Relaxed structures from a DFT study of SiMe3(OMe) adsorbed on hydroxylated α-Al2O3(0001), with 15.3 bridging OH per nm²

They can include metastable forms and reference structures, such as a clean host or a free molecule. Learned potentials proposed many of the starting structures, and made any amorphous part.

The free adsorbate (C4H12OSi), relaxed in r2SCAN+rVV10:
18
C4H12OSi
Si -0.341 -0.128 0.05
C -2.02 -0.826 -0.332
H -2.61 -0.96 0.577
H -1.935 -1.797 -0.824
H -2.575 -0.162 -0.998
C 0.628 -1.275 1.162
H 1.62 -0.878 1.39
H 0.112 -1.421 2.114
H 0.758 -2.256 0.701
C -0.477 1.549 0.862
H -1.024 1.481 1.805
H -1.008 2.256 0.22
H 0.504 1.973 1.088
C 1.723 0.508 -1.56
O 0.408 0.01 -1.417
H 1.807 1.537 -1.192
H 1.979 0.502 -2.62
H 2.451 -0.113 -1.026

A slab (Al49C4H33O85Si), relaxed in r2SCAN+rVV10 with the first 35 atoms held:
172
Lattice="12.5758 0 0 -6.2879 10.891 0 0 0 28" pbc="T T F"
Al 0.001 0 5
Al 8.085 1.556 5
Al 3.594 3.112 5
Al -0.897 4.668 5
Al 7.187 6.224 5
Al 2.696 7.78 5
Al -1.796 9.335 5
O 11.002 0.59 5.137
O 1.299 1.069 5.137
O 3.871 1.453 5.137
O 6.511 2.146 5.137
O 9.383 2.625 5.137
O -0.621 3.009 5.137
O 2.019 3.702 5.137
O 4.892 4.181 5.137
O 7.464 4.565 5.137
O -2.472 5.258 5.137
O 0.401 5.737 5.137
O 2.972 6.121 5.137
O 5.612 6.814 5.137
O -4.091 7.293 5.137
O -1.519 7.677 5.137
O 1.121 8.369 5.137
O 3.994 8.848 5.137
O 6.565 9.233 5.137
O -3.37 9.925 5.137
O -0.498 10.404 5.137
O 2.074 10.789 5.137
Al 5.391 1.038 6.002
Al 0.899 2.594 6.002
Al 8.984 4.149 6.002
Al 4.492 5.705 6.002
Al 0.001 7.261 6.002
Al -4.49 8.817 6.002
Al 3.594 10.373 6.002
Al 2.696 0.519 6.281
Al 10.78 2.075 6.281
Al 6.289 3.631 6.281
Al 1.797 5.187 6.282
Al -2.694 6.742 6.281
Al 5.39 8.299 6.281
Al 0.899 9.854 6.281
O 4.276 0.066 7.281
O 6.789 0.56 7.278
O 9.598 0.932 7.278
O -0.217 1.621 7.281
O 2.298 2.115 7.278
O 5.106 2.489 7.279
O 7.867 3.178 7.28
O 10.382 3.671 7.278
O 0.614 4.044 7.281
O 3.377 4.733 7.281
O 5.891 5.227 7.279
O 8.7 5.601 7.279
O -1.114 6.288 7.282
O 1.399 6.782 7.28
O 4.208 7.156 7.28
O 6.97 7.845 7.28
O -3.091 8.339 7.278
O -0.282 8.712 7.279
O 2.479 9.4 7.281
O 4.992 9.894 7.278
O -4.774 10.268 7.279
Al 0.001 -0.001 8.15
Al 8.087 1.556 8.15
Al 7.189 6.223 8.149
Al 3.594 3.11 8.15
Al -0.898 4.666 8.157
Al 2.696 7.778 8.152
Al -1.794 9.334 8.15
Al 5.388 1.038 8.611
Al 0.893 2.595 8.614
Al 8.982 4.149 8.611
Al 4.489 5.706 8.611
Al -0.002 7.259 8.613
Al -4.492 8.819 8.61
Al 3.591 10.374 8.611
O 8.36 0.118 9.462
O 11.185 0.476 9.471
O 1.115 0.963 9.463
O 3.871 1.678 9.465
O 6.692 2.033 9.47
O 9.194 2.518 9.46
O -0.627 3.231 9.467
O 2.203 3.59 9.469
O 4.707 4.077 9.467
O 7.463 4.789 9.465
O -2.29 5.146 9.469
O 0.212 5.631 9.47
O 2.971 6.344 9.466
O 5.796 6.702 9.468
O 8.299 7.19 9.464
O -1.52 7.9 9.464
O 1.305 8.257 9.47
O 3.807 8.744 9.467
O 6.565 9.456 9.462
O -3.185 9.813 9.468
O -0.684 10.299 9.465
Al 2.698 0.519 10.384
Al 10.774 2.07 10.4
Al 6.29 3.629 10.386
Al 1.795 5.186 10.39
Al -2.691 6.741 10.385
Al 5.391 8.299 10.382
Al 0.899 9.852 10.385
Al 12.558 0.021 10.717
Al 8.068 1.569 10.717
Al 3.572 3.133 10.721
Al -0.924 4.679 10.735
Al 7.164 6.246 10.718
Al 2.674 7.801 10.725
Al -1.817 9.356 10.722
O 6.939 0.441 11.609
O 9.597 1.11 11.582
O -0.415 1.541 11.618
O 2.451 1.998 11.612
H 0.326 2.17 11.644
O 5.113 2.661 11.578
O 7.67 3.1 11.621
O 10.517 3.555 11.601
H 8.434 3.702 11.609
O 0.624 4.208 11.566
O 3.173 4.654 11.631
O 6.044 5.112 11.613
H 3.924 5.271 11.649
O 8.703 5.782 11.573
O -1.321 6.208 11.632
O 1.549 6.668 11.612
O 4.216 7.324 11.568
O 6.765 7.767 11.628
O -2.938 8.223 11.614
H 7.519 8.381 11.646
O -0.277 8.88 11.569
O 2.274 9.324 11.632
O 5.151 9.777 11.616
O -4.765 10.432 11.566
O -2.218 10.877 11.63
H 4.825 0.599 11.656
H -0.563 6.817 11.651
H 3.021 9.946 11.658
H 7.35 0.144 12.425
H 2.859 1.708 12.432
H 6.452 4.833 12.437
H 1.943 6.376 12.438
H -2.524 7.932 12.431
H 5.571 9.463 12.42
H 9.732 1.449 12.476
H 5.248 2.967 12.475
H -1.795 3.271 12.482
H 0.786 4.439 12.48
H 8.853 6.099 12.464
H 4.382 7.589 12.472
H -0.113 9.152 12.472
H -4.587 10.693 12.469
H 11.668 0.687 13.742
H 8.585 4.432 13.687
H 7.137 1.845 13.827
O 10.251 2.05 14.252
C 10.966 0.852 14.558
H 4 10.884 14.624
C 8.799 4.383 14.756
C 7.46 1.636 14.851
H 9.704 4.963 14.95
H 7.616 0.558 14.954
Si 9.011 2.6 15.223
H 7.97 4.845 15.298
H 11.506 0.955 15.504
H 6.647 1.91 15.529
C 9.499 2.395 17.014
H 10.45 2.889 17.228
H 9.595 1.345 17.297
H 8.743 2.84 17.665

A slab (Al49C4H33O85Si), relaxed in r2SCAN+rVV10 with the first 35 atoms held:
172
Lattice="12.5758 0 0 -6.2879 10.891 0 0 0 28" pbc="T T F"
Al 0.001 0 5
Al 8.085 1.556 5
Al 3.594 3.112 5
Al -0.897 4.668 5
Al 7.187 6.224 5
Al 2.696 7.78 5
Al -1.796 9.335 5
O 11.002 0.59 5.137
O 1.299 1.069 5.137
O 3.871 1.453 5.137
O 6.511 2.146 5.137
O 9.383 2.625 5.137
O -0.621 3.009 5.137
O 2.019 3.702 5.137
O 4.892 4.181 5.137
O 7.464 4.565 5.137
O -2.472 5.258 5.137
O 0.401 5.737 5.137
O 2.972 6.121 5.137
O 5.612 6.814 5.137
O -4.091 7.293 5.137
O -1.519 7.677 5.137
O 1.121 8.369 5.137
O 3.994 8.848 5.137
O 6.565 9.233 5.137
O -3.37 9.925 5.137
O -0.498 10.404 5.137
O 2.074 10.789 5.137
Al 5.391 1.038 6.002
Al 0.899 2.594 6.002
Al 8.984 4.149 6.002
Al 4.492 5.705 6.002
Al 0.001 7.261 6.002
Al -4.49 8.817 6.002
Al 3.594 10.373 6.002
Al 2.695 0.519 6.281
Al 10.78 2.075 6.281
Al 6.288 3.631 6.281
Al 1.798 5.187 6.281
Al -2.694 6.742 6.281
Al 5.391 8.299 6.282
Al 0.899 9.854 6.281
O 4.275 0.065 7.28
O 6.789 0.559 7.278
O 9.597 0.933 7.279
O -0.217 1.622 7.28
O 2.297 2.116 7.278
O 5.107 2.489 7.279
O 7.868 3.177 7.281
O 10.382 3.671 7.278
O 0.615 4.045 7.278
O 3.377 4.733 7.281
O 5.891 5.227 7.279
O 8.699 5.6 7.279
O -1.114 6.289 7.28
O 1.4 6.783 7.279
O 4.208 7.157 7.28
O 6.97 7.845 7.281
O -3.092 8.338 7.278
O -0.283 8.712 7.279
O 2.479 9.4 7.281
O 4.992 9.894 7.279
O -4.775 10.267 7.279
Al -0.896 4.666 8.149
Al -1.796 9.334 8.149
Al 0.002 -0.001 8.153
Al 8.085 1.554 8.151
Al 3.595 3.111 8.153
Al 7.187 6.223 8.152
Al 2.697 7.778 8.151
Al 5.385 1.039 8.612
Al 0.898 2.593 8.611
Al 8.979 4.15 8.611
Al 4.489 5.705 8.612
Al -0.001 7.262 8.61
Al -4.494 8.818 8.612
Al 3.592 10.373 8.612
O 8.361 0.121 9.465
O 11.185 0.476 9.47
O 1.109 0.961 9.461
O 3.867 1.676 9.463
O 6.694 2.033 9.47
O 9.196 2.521 9.466
O -0.622 3.234 9.463
O 2.202 3.592 9.467
O 4.704 4.077 9.467
O 7.461 4.789 9.464
O -2.289 5.146 9.466
O 0.214 5.633 9.467
O 2.971 6.344 9.466
O 5.796 6.702 9.47
O 8.298 7.187 9.464
O -1.52 7.9 9.46
O 1.306 8.257 9.469
O 3.807 8.744 9.468
O 6.564 9.455 9.466
O -3.188 9.812 9.469
O -0.682 10.299 9.465
Al 2.69 0.516 10.397
Al 10.78 2.072 10.382
Al 6.288 3.631 10.386
Al 1.799 5.183 10.386
Al -2.695 6.741 10.382
Al 5.391 8.298 10.389
Al 0.9 9.853 10.385
Al 12.56 0.018 10.726
Al 8.062 1.577 10.723
Al 3.57 3.125 10.727
Al -0.922 4.689 10.719
Al 7.164 6.246 10.724
Al 2.674 7.799 10.722
Al -1.817 9.354 10.716
O 6.943 0.441 11.619
H 4.821 0.612 11.628
O 9.604 1.101 11.57
O -0.419 1.552 11.62
O 2.435 2.002 11.585
H 0.34 2.162 11.606
O 5.116 2.658 11.564
O 7.663 3.099 11.629
O -2.047 3.557 11.608
H 8.417 3.713 11.648
O 0.617 4.215 11.575
O 3.171 4.649 11.635
O 6.042 5.112 11.614
O 8.706 5.768 11.567
O -1.322 6.209 11.628
O 1.553 6.664 11.615
H -0.571 6.827 11.648
O 4.214 7.324 11.571
O 6.764 7.767 11.63
O -2.941 8.22 11.604
O -0.276 8.876 11.565
O 2.273 9.32 11.631
O 5.144 9.78 11.617
O -4.771 10.449 11.59
O -2.212 10.878 11.62
H 3.926 5.261 11.652
H 7.513 8.388 11.659
H 3.029 9.932 11.651
H 7.361 0.141 12.43
H -1.644 3.271 12.43
H 6.445 4.819 12.434
H 1.968 6.375 12.431
H -2.549 7.917 12.427
H 5.557 9.495 12.436
H 9.763 1.376 12.473
H 2.696 1.698 12.461
H 5.266 2.929 12.47
H 0.77 4.517 12.47
H 8.874 6.03 12.472
H 4.382 7.595 12.473
H -0.103 9.123 12.473
H -4.618 10.748 12.494
H -2.295 9.596 13.677
H 0.456 1.971 13.834
H 5.288 1.336 13.854
O 2.113 0.861 14.258
H 1.822 2.917 14.464
C 1.272 1.973 14.556
C 4.855 1.596 14.823
H 4.543 2.645 14.794
C -2.449 9.608 14.758
H -3.256 8.914 15.004
Si 3.424 0.464 15.214
H -1.537 9.267 15.254
H 5.642 1.513 15.577
H 0.864 1.894 15.568
C 2.943 0.639 17.01
H 2.043 0.064 17.242
H 2.762 1.678 17.293
H 3.747 0.264 17.649

A slab (Al49C4H33O85Si), relaxed in r2SCAN+rVV10 with the first 35 atoms held:
172
Lattice="12.5758 0 0 -6.2879 10.891 0 0 0 28" pbc="T T F"
Al 0.001 0 5
Al 8.085 1.556 5
Al 3.594 3.112 5
Al -0.897 4.668 5
Al 7.187 6.224 5
Al 2.696 7.78 5
Al -1.796 9.335 5
O 11.002 0.59 5.137
O 1.299 1.069 5.137
O 3.871 1.453 5.137
O 6.511 2.146 5.137
O 9.383 2.625 5.137
O -0.621 3.009 5.137
O 2.019 3.702 5.137
O 4.892 4.181 5.137
O 7.464 4.565 5.137
O -2.472 5.258 5.137
O 0.401 5.737 5.137
O 2.972 6.121 5.137
O 5.612 6.814 5.137
O -4.091 7.293 5.137
O -1.519 7.677 5.137
O 1.121 8.369 5.137
O 3.994 8.848 5.137
O 6.565 9.233 5.137
O -3.37 9.925 5.137
O -0.498 10.404 5.137
O 2.074 10.789 5.137
Al 5.391 1.038 6.002
Al 0.899 2.594 6.002
Al 8.984 4.149 6.002
Al 4.492 5.705 6.002
Al 0.001 7.261 6.002
Al -4.49 8.817 6.002
Al 3.594 10.373 6.002
Al 2.696 0.519 6.28
Al 10.78 2.075 6.281
Al 6.289 3.631 6.281
Al 1.797 5.187 6.281
Al -2.694 6.743 6.28
Al 5.39 8.298 6.282
Al 0.899 9.854 6.281
O 4.275 0.066 7.28
O 6.789 0.559 7.278
O 9.599 0.933 7.279
O -0.216 1.621 7.281
O 2.298 2.115 7.278
O 5.107 2.489 7.278
O 7.869 3.177 7.281
O 10.382 3.671 7.278
O 0.615 4.044 7.278
O 3.376 4.733 7.281
O 5.891 5.227 7.278
O 8.699 5.601 7.279
O -1.116 6.289 7.279
O 1.399 6.783 7.278
O 4.207 7.156 7.281
O 6.97 7.845 7.281
O -3.092 8.339 7.279
O -0.283 8.712 7.279
O 2.479 9.4 7.281
O 4.992 9.894 7.279
O -4.775 10.268 7.28
Al 3.594 3.111 8.149
Al -0.896 4.667 8.149
Al -1.794 9.334 8.149
Al 8.087 1.554 8.15
Al 7.187 6.222 8.15
Al 2.695 7.777 8.156
Al -6.287 10.889 8.152
Al 5.388 1.039 8.61
Al 0.897 2.595 8.611
Al 8.981 4.15 8.61
Al 4.486 5.707 8.614
Al -0.001 7.261 8.611
Al -4.494 8.818 8.611
Al 3.591 10.371 8.613
O 8.361 0.121 9.464
O 11.186 0.477 9.47
O 1.112 0.965 9.467
O 3.87 1.677 9.462
O 6.695 2.034 9.468
O 9.196 2.52 9.465
O -0.623 3.229 9.461
O 2.201 3.587 9.471
O 4.708 4.075 9.463
O 7.464 4.789 9.465
O -2.291 5.144 9.469
O 0.211 5.629 9.459
O 2.966 6.343 9.466
O 5.796 6.701 9.469
O 8.299 7.189 9.467
O -1.52 7.901 9.464
O 1.303 8.258 9.468
O 3.806 8.743 9.47
O 6.564 9.456 9.466
O -3.187 9.814 9.468
O -0.684 10.302 9.464
Al 2.696 0.519 10.383
Al 10.779 2.072 10.384
Al 6.291 3.63 10.384
Al 1.791 5.182 10.4
Al -2.692 6.74 10.385
Al 5.388 8.297 10.389
Al 0.901 9.852 10.384
Al 12.555 0.022 10.724
Al 8.063 1.576 10.721
Al 3.575 3.133 10.717
Al -0.916 4.68 10.717
Al 7.165 6.245 10.72
Al 2.668 7.791 10.734
Al -1.819 9.357 10.719
O 6.941 0.444 11.613
H 4.825 0.601 11.645
O 9.604 1.1 11.569
O -0.421 1.544 11.632
O 2.456 1.999 11.616
O 5.116 2.654 11.566
O 7.663 3.097 11.629
O -2.044 3.551 11.609
O 0.614 4.223 11.584
O 3.179 4.654 11.616
O 6.045 5.11 11.612
H 3.918 5.284 11.642
O 8.706 5.772 11.578
O -1.314 6.211 11.62
O 1.532 6.668 11.599
H -0.547 6.812 11.605
O 4.217 7.32 11.566
O 6.765 7.765 11.63
O -2.941 8.224 11.612
H 7.516 8.383 11.648
O -0.279 8.891 11.571
O 2.271 9.319 11.632
O 5.142 9.779 11.612
O -4.767 10.436 11.569
O -2.218 10.879 11.628
H 0.326 2.167 11.658
H 8.418 3.71 11.655
H 3.028 9.93 11.65
H 7.352 0.153 12.431
H 2.876 1.687 12.421
H -1.63 3.252 12.422
H 6.453 4.819 12.431
H -2.538 7.947 12.438
H 5.536 9.488 12.437
H 9.767 1.373 12.471
H 5.294 2.915 12.469
H 0.745 4.567 12.476
H 8.843 6.078 12.474
H 1.787 6.389 12.485
H 4.378 7.551 12.48
H -0.125 9.193 12.466
H -4.602 10.704 12.472
H 2.702 3.854 13.736
H -0.534 7.5 13.685
H -1.858 4.875 13.871
O 1.263 5.193 14.252
H 1.348 3.141 14.644
C 2.008 4.013 14.56
C -0.288 7.473 14.748
C -1.503 4.673 14.885
H 0.594 8.095 14.913
H -1.297 3.603 14.975
Si 0.01 5.706 15.229
H -1.123 7.903 15.308
H 2.557 4.138 15.498
H -2.312 4.907 15.582
C 0.526 5.549 17.017
H 1.456 6.087 17.211
H 0.671 4.508 17.314
H -0.243 5.97 17.67

A slab (Al49C4H33O85Si), relaxed in r2SCAN+rVV10 with the first 35 atoms held:
172
Lattice="12.5758 0 0 -6.2879 10.891 0 0 0 28" pbc="T T F"
Al 0.001 0 5
Al 8.085 1.556 5
Al 3.594 3.112 5
Al -0.897 4.668 5
Al 7.187 6.224 5
Al 2.696 7.78 5
Al -1.796 9.335 5
O 11.002 0.59 5.137
O 1.299 1.069 5.137
O 3.871 1.453 5.137
O 6.511 2.146 5.137
O 9.383 2.625 5.137
O -0.621 3.009 5.137
O 2.019 3.702 5.137
O 4.892 4.181 5.137
O 7.464 4.565 5.137
O -2.472 5.258 5.137
O 0.401 5.737 5.137
O 2.972 6.121 5.137
O 5.612 6.814 5.137
O -4.091 7.293 5.137
O -1.519 7.677 5.137
O 1.121 8.369 5.137
O 3.994 8.848 5.137
O 6.565 9.233 5.137
O -3.37 9.925 5.137
O -0.498 10.404 5.137
O 2.074 10.789 5.137
Al 5.391 1.038 6.002
Al 0.899 2.594 6.002
Al 8.984 4.149 6.002
Al 4.492 5.705 6.002
Al 0.001 7.261 6.002
Al -4.49 8.817 6.002
Al 3.594 10.373 6.002
Al 2.696 0.519 6.28
Al 10.78 2.075 6.281
Al 6.289 3.631 6.281
Al 1.797 5.187 6.281
Al -2.694 6.742 6.281
Al 5.39 8.298 6.282
Al 0.899 9.854 6.281
O 4.276 0.066 7.281
O 6.789 0.559 7.279
O 9.598 0.933 7.279
O -0.216 1.621 7.281
O 2.297 2.115 7.277
O 5.107 2.488 7.278
O 7.869 3.177 7.281
O 10.382 3.671 7.278
O 0.614 4.044 7.278
O 3.376 4.733 7.28
O 5.891 5.227 7.277
O 8.699 5.601 7.279
O -1.116 6.29 7.28
O 1.399 6.784 7.278
O 4.208 7.156 7.28
O 6.97 7.845 7.281
O -3.092 8.339 7.279
O -0.283 8.713 7.279
O 2.479 9.4 7.282
O 4.992 9.894 7.279
O -4.775 10.268 7.279
Al 3.594 3.111 8.148
Al -1.794 9.334 8.15
Al 8.087 1.554 8.151
Al -0.896 4.668 8.151
Al 7.187 6.222 8.15
Al 2.696 7.777 8.156
Al -6.287 10.89 8.15
Al 5.388 1.039 8.611
Al 0.896 2.595 8.611
Al 8.981 4.15 8.611
Al 4.487 5.706 8.612
Al -0.001 7.261 8.611
Al -4.494 8.818 8.611
Al 3.591 10.371 8.613
O 8.362 0.121 9.465
O 11.186 0.478 9.469
O 1.113 0.964 9.465
O 3.869 1.676 9.462
O 6.695 2.033 9.469
O 9.197 2.521 9.467
O -0.622 3.232 9.465
O 2.2 3.587 9.468
O 4.708 4.074 9.461
O 7.462 4.788 9.464
O -2.29 5.144 9.468
O 0.211 5.631 9.46
O 2.967 6.344 9.462
O 5.796 6.701 9.468
O 8.299 7.188 9.466
O -1.519 7.902 9.465
O 1.302 8.258 9.472
O 3.806 8.743 9.469
O 6.563 9.456 9.464
O -3.187 9.813 9.468
O -0.683 10.302 9.467
Al 2.696 0.519 10.385
Al 10.781 2.074 10.386
Al 6.29 3.629 10.386
Al 1.793 5.185 10.394
Al -2.694 6.74 10.382
Al 5.389 8.297 10.389
Al 0.902 9.852 10.387
Al 12.555 0.019 10.721
Al 8.064 1.577 10.722
Al 3.574 3.132 10.714
Al -0.916 4.685 10.723
Al 7.163 6.244 10.722
Al 2.671 7.792 10.732
Al -1.82 9.357 10.719
O 6.946 0.442 11.619
H 4.819 0.606 11.647
O 9.607 1.102 11.571
O -0.415 1.546 11.622
O 2.451 2.001 11.613
H 0.336 2.166 11.627
O 5.113 2.653 11.566
O 7.663 3.098 11.63
O -2.04 3.555 11.617
O 0.617 4.229 11.589
O 3.178 4.655 11.608
O 6.04 5.11 11.61
H 3.921 5.281 11.638
O 8.705 5.768 11.569
O -1.321 6.214 11.619
O 1.543 6.666 11.601
H -0.563 6.824 11.624
O 4.218 7.321 11.565
O 6.765 7.765 11.63
O -2.943 8.223 11.611
H 7.518 8.38 11.649
O -0.283 8.89 11.586
O 2.273 9.32 11.632
O 5.142 9.781 11.611
H 3.031 9.929 11.65
O -4.768 10.436 11.568
O -2.219 10.878 11.629
H 8.415 3.713 11.652
H 7.372 0.152 12.429
H 2.858 1.707 12.431
H -1.623 3.267 12.434
H 6.436 4.819 12.435
H -2.532 7.932 12.427
H 5.534 9.491 12.438
H 9.771 1.376 12.473
H 5.28 2.903 12.475
H 0.76 4.583 12.474
H 8.863 6.045 12.471
H 1.836 6.37 12.47
H 4.379 7.549 12.479
H -0.149 9.243 12.465
H -4.601 10.7 12.473
H 3.257 3.687 13.666
H 0.093 7.154 13.816
H 0.265 2.447 13.895
O 1.154 5.472 14.272
H -0.889 5.848 14.484
C 0.076 6.359 14.56
C 3.181 3.609 14.755
C 0.203 2.829 14.917
H 3.387 2.582 15.066
H -0.812 3.209 15.075
Si 1.476 4.152 15.246
H 3.946 4.257 15.19
H 0.336 1.983 15.596
H 0.184 6.792 15.559
C 1.394 4.674 17.038
H 2.039 5.534 17.233
H 0.381 4.933 17.351
H 1.733 3.857 17.68

A slab (Al49C4H33O85Si), relaxed in r2SCAN+rVV10 with the first 35 atoms held:
172
Lattice="12.5758 0 0 -6.2879 10.891 0 0 0 28" pbc="T T F"
Al 0.001 0 5
Al 8.085 1.556 5
Al 3.594 3.112 5
Al -0.897 4.668 5
Al 7.187 6.224 5
Al 2.696 7.78 5
Al -1.796 9.335 5
O 11.002 0.59 5.137
O 1.299 1.069 5.137
O 3.871 1.453 5.137
O 6.511 2.146 5.137
O 9.383 2.625 5.137
O -0.621 3.009 5.137
O 2.019 3.702 5.137
O 4.892 4.181 5.137
O 7.464 4.565 5.137
O -2.472 5.258 5.137
O 0.401 5.737 5.137
O 2.972 6.121 5.137
O 5.612 6.814 5.137
O -4.091 7.293 5.137
O -1.519 7.677 5.137
O 1.121 8.369 5.137
O 3.994 8.848 5.137
O 6.565 9.233 5.137
O -3.37 9.925 5.137
O -0.498 10.404 5.137
O 2.074 10.789 5.137
Al 5.391 1.038 6.002
Al 0.899 2.594 6.002
Al 8.984 4.149 6.002
Al 4.492 5.705 6.002
Al 0.001 7.261 6.002
Al -4.49 8.817 6.002
Al 3.594 10.373 6.002
Al 2.696 0.519 6.281
Al 10.78 2.075 6.281
Al 6.289 3.631 6.281
Al 1.797 5.187 6.281
Al -2.694 6.743 6.281
Al 5.391 8.299 6.281
Al 0.899 9.854 6.281
O 4.275 0.066 7.28
O 6.789 0.559 7.277
O 9.598 0.933 7.279
O -0.216 1.621 7.281
O 2.297 2.115 7.278
O 5.106 2.489 7.279
O 7.869 3.177 7.28
O 10.382 3.671 7.278
O 0.615 4.044 7.279
O 3.377 4.733 7.281
O 5.891 5.227 7.279
O 8.699 5.601 7.279
O -1.115 6.289 7.28
O 1.399 6.783 7.278
O 4.208 7.157 7.279
O 6.97 7.845 7.281
O -3.092 8.339 7.278
O -0.283 8.712 7.279
O 2.479 9.401 7.28
O 4.992 9.894 7.278
O -4.775 10.268 7.279
Al 8.085 1.555 8.151
Al 3.595 3.111 8.151
Al -0.897 4.667 8.15
Al 7.188 6.222 8.152
Al 2.696 7.778 8.15
Al -1.795 9.335 8.151
Al -6.287 10.89 8.151
Al 5.388 1.039 8.612
Al 0.895 2.594 8.611
Al 8.98 4.15 8.612
Al 4.49 5.706 8.611
Al -0.003 7.263 8.611
Al -4.493 8.818 8.612
Al 3.59 10.374 8.612
O 8.359 0.12 9.463
O 11.185 0.477 9.469
O 1.112 0.965 9.467
O 3.869 1.677 9.465
O 6.694 2.037 9.465
O 9.197 2.52 9.466
O -0.624 3.232 9.463
O 2.203 3.59 9.467
O 4.705 4.077 9.467
O 7.462 4.789 9.465
O -2.289 5.145 9.468
O 0.213 5.631 9.463
O 2.971 6.345 9.462
O 5.796 6.701 9.469
O 8.299 7.188 9.466
O -1.521 7.9 9.464
O 1.303 8.258 9.469
O 3.808 8.743 9.466
O 6.564 9.456 9.464
O -3.187 9.815 9.468
O -0.686 10.3 9.464
Al 2.696 0.518 10.387
Al 10.78 2.073 10.389
Al 6.289 3.63 10.387
Al 1.797 5.186 10.383
Al -2.694 6.741 10.388
Al 5.392 8.297 10.387
Al 0.898 9.854 10.39
Al 12.553 0.02 10.722
Al 8.063 1.577 10.721
Al 3.57 3.134 10.723
Al -0.92 4.686 10.721
Al 7.166 6.244 10.723
Al 2.674 7.8 10.719
Al -1.82 9.355 10.721
O 6.93 0.449 11.596
H 4.824 0.601 11.644
O 9.603 1.098 11.567
O -0.424 1.541 11.629
O 2.447 2 11.612
H 0.329 2.156 11.649
O 5.111 2.659 11.571
O 7.661 3.097 11.629
O -2.045 3.555 11.61
O 0.622 4.209 11.564
O 3.167 4.656 11.63
O 6.041 5.111 11.612
O 8.707 5.768 11.571
O -1.315 6.21 11.623
O 1.543 6.669 11.601
H -0.561 6.825 11.628
O 4.214 7.32 11.568
O 6.763 7.765 11.629
O -2.946 8.223 11.607
H 7.517 8.379 11.65
O -0.28 8.885 11.574
O 2.276 9.32 11.627
O 5.142 9.777 11.611
H 3.025 9.94 11.647
O -4.769 10.436 11.57
O -2.218 10.877 11.631
H 8.415 3.712 11.652
H 3.92 5.271 11.651
H 2.847 1.714 12.436
H -1.654 3.27 12.439
H 6.441 4.826 12.437
H 1.929 6.375 12.429
H -2.563 7.95 12.445
H 5.541 9.492 12.436
H 7.276 0.199 12.455
H 9.766 1.347 12.476
H 5.276 2.927 12.474
H 0.8 4.452 12.472
H 8.874 6.036 12.475
H 4.389 7.576 12.473
H -0.145 9.177 12.476
H -4.608 10.703 12.474
H -0.955 7.381 13.875
H 1.423 9.637 13.872
H 2.373 7.451 14.305
H 0.115 10.719 14.415
H -2.01 8.655 14.511
H 1.263 6.081 14.552
C -1.29 7.878 14.791
C 0.888 10.019 14.75
C 1.944 6.778 15.058
H -1.818 7.136 15.394
H 1.607 10.583 15.35
H 2.752 6.201 15.511
Si 0.125 8.635 15.75
O 1.276 7.492 16.076
H -1.207 10.025 17.293
C -0.444 9.252 17.407
H -0.872 8.444 18.003
H 0.388 9.68 17.97
